Relaxed surfaces of CdGa2Se2S2 (C2)

Miller indices refer to the conventional cell with roughly a = 8.1 Å, b = 10.6 Å, c = 5.7 Å, beta = 133.6°. A slab's termination, or an adsorbate's site, needn't be the most stable one. Unless it was free, the lattice is the bulk crystal's, which may come from another functional.

A (120) slab (6 Cd, 12 Ga, 12 S and 12 Se atoms), relaxed in r2SCAN+rVV10 with the first 14 atoms held:
42
Lattice="5.5444 0 0 -0.2553 15.3556 0 0 0 24.3581" pbc="T T F"
S 1.134 9.562 11.014
Cd 0 0.014 11.153
S 1.447 2.077 11.19
Ga 5.481 3.791 11.221
Ga -0.128 7.674 11.172
Se 1.168 13.173 11.194
Se 1.285 5.757 11.433
S 3.97 3.975 12.925
Ga 2.708 2.087 13.084
Se 4.004 7.586 13.106
Cd 2.581 9.782 13.065
S 4.027 11.845 13.101
Ga 2.517 13.559 13.133
Se 4.121 0.169 13.344
Se 1.147 1.578 6.662
S 1.296 5.362 7.039
Se 1.733 9.19 7.044
S 1.225 13.279 7.361
Ga 0.365 3.555 7.68
Ga 0.011 15.119 7.737
Cd 0.082 10.908 7.752
Cd 2.634 5.659 9.088
S 3.773 15.229 9.076
Ga 2.586 9.315 9.212
Ga 2.578 13.251 9.237
Se 4.155 3.369 9.271
S 4.178 7.66 9.26
Se 3.939 11.35 9.609
S 1.033 13.742 14.835
Se 1.244 1.937 15.03
Cd 5.401 4.153 15.009
S 1.222 6.237 14.96
Ga 5.32 8.113 15.073
Ga 5.208 11.864 15.118
Se 1.205 9.973 15.291
Ga 2.895 6.27 16.369
Ga 2.838 2.182 16.743
Cd 2.751 13.893 16.7
S 4.016 8.028 16.918
Se 3.877 4.282 17.24
Se 4.192 11.887 17.191
S 3.612 0.612 17.916

A (120) slab (9 Cd, 18 Ga, 18 S and 18 Se atoms), relaxed in r2SCAN+rVV10 with the first 21 atoms held:
63
Lattice="5.5444 0 0 -0.2553 15.3556 0 0 0 30.0936" pbc="T T F"
S 3.97 3.975 12.925
Ga 2.708 2.087 13.084
Se 4.004 7.586 13.106
Cd 2.581 9.782 13.065
S 4.027 11.845 13.101
Ga 2.517 13.559 13.133
Se 4.121 0.169 13.344
S 1.007 13.743 14.837
Se 1.296 1.999 15.017
Cd 5.417 4.195 14.977
S 1.319 6.258 15.013
Ga 5.353 7.972 15.045
Ga 5.289 11.855 14.996
Se 1.158 9.938 15.256
S 3.843 8.156 16.749
S 4.155 0.671 16.925
Ga 2.581 6.268 16.908
Se 3.876 11.767 16.929
Cd 2.453 13.963 16.889
Ga 2.645 2.384 16.957
Se 3.994 4.35 17.168
Se 1.197 1.592 6.658
S 1.27 5.378 6.978
Se 1.761 9.215 6.992
S 1.254 13.282 7.343
Ga 0.371 3.564 7.65
Cd 0.111 10.916 7.746
Ga 0.057 15.133 7.727
Cd 2.655 5.652 8.997
S 3.803 15.237 9.044
Se 4.158 3.369 9.235
S 4.202 7.651 9.203
Ga 2.617 9.304 9.159
Ga 2.624 13.259 9.202
Se 3.959 11.344 9.6
S 1.171 9.52 10.958
Ga 5.41 7.651 11.13
Se 1.194 13.221 11.149
Cd 5.522 0.038 11.162
S 1.445 2.088 11.169
Ga 5.467 3.827 11.199
Se 1.32 5.749 11.349
S 1.129 2.54 18.7
Ga 5.41 0.639 18.812
Cd 5.266 8.429 18.842
Se 1.211 6.232 18.89
S 1.254 10.441 18.911
Ga 5.219 12.083 18.914
Se 1.025 14.101 19.111
S 3.762 12.317 20.63
S 3.952 4.822 20.707
Se 3.959 0.512 20.783
Cd 2.586 2.73 20.765
Ga 2.529 6.707 20.86
Ga 2.398 10.45 20.948
Se 3.953 8.567 21.1
Ga 0.086 4.847 22.113
Ga 0.017 0.765 22.482
Cd -0.05 12.491 22.48
S 1.2 6.605 22.683
Se 1.057 2.865 22.991
Se 1.36 10.468 23.005
S 0.554 14.572 23.674
